Relaxed point defects in Se3BiIn (R3m)

Each is one defect in a periodic cell, named by the atoms that it adds and removes. Nearby atoms may have rearranged, and its site needn't be the most stable one. Unless it was free, the lattice is the bulk crystal's, which may come from another functional.

One Bi vacancy (Bi11In12Se36, net moment 1 μB), relaxed in r2SCAN+rVV10:
59
Lattice="12.1389 0 0 2.0232 8.1765 9.5816 -18.2084 -5.8403 9.5816" pbc="T T T"
Se 4.02 -0.014 0.036
Bi -2.042 -1.179 2.019
Bi 2.012 -1.16 1.989
Bi 6.051 -1.149 2.023
Se 2.03 1.202 3.552
Se 6.025 1.242 3.559
Se 10.07 1.182 3.561
Se 10.08 3.507 6.445
Se 1.964 3.595 6.375
Se -2.034 -3.556 6.464
Se -10.117 -3.486 6.476
Se -6.079 -3.543 6.463
Se -4.042 -0.023 6.486
Se 0.001 0.006 6.468
Se 4.096 -0.012 6.462
Se 6.09 3.471 6.711
In 3.88 2.352 7.681
In -4.058 -4.709 7.781
In -8.116 -4.647 7.801
In -6.054 -1.218 7.77
In -2.01 -1.203 7.775
In 2.031 -1.147 7.789
In -0.002 2.346 7.756
In 10.112 5.797 7.8
In 1.989 5.864 7.804
In -12.133 -4.582 7.871
In -3.937 2.256 7.885
In 6.038 5.904 7.885
Se 2.137 1.235 9.449
Se -4.04 -2.396 9.527
Se -12.159 -2.334 9.538
Se -8.084 -2.319 9.544
Se 0.005 4.66 9.535
Se -10.109 -5.761 9.638
Se -1.995 1.158 9.56
Se 4.036 4.66 9.624
Se 8.197 4.664 9.658
Se -5.861 0.999 9.757
Bi -10.19 -3.503 11.518
Bi -4.02 -0.056 11.542
Bi -8.15 0.008 11.549
Bi -2.041 3.447 11.54
Bi -6.095 -3.514 11.569
Bi -14.198 -3.295 11.632
Bi -6.068 3.509 11.582
Bi 2.026 3.476 11.554
Se -12.097 0.026 12.156
Se -6.115 -1.165 13.119
Se -8.084 2.338 13.147
Se -4.03 2.278 13.14
Se -10.252 -1.048 13.238
Se 0.052 2.165 13.236
Se -2.026 5.808 13.16
Se 1.996 5.799 13.164
Se 6.064 5.828 13.172
Se -14.178 1.123 16.06
Se -6.114 1.191 16.093
Se -10.11 1.205 16.185
Se -16.184 2.319 19.138
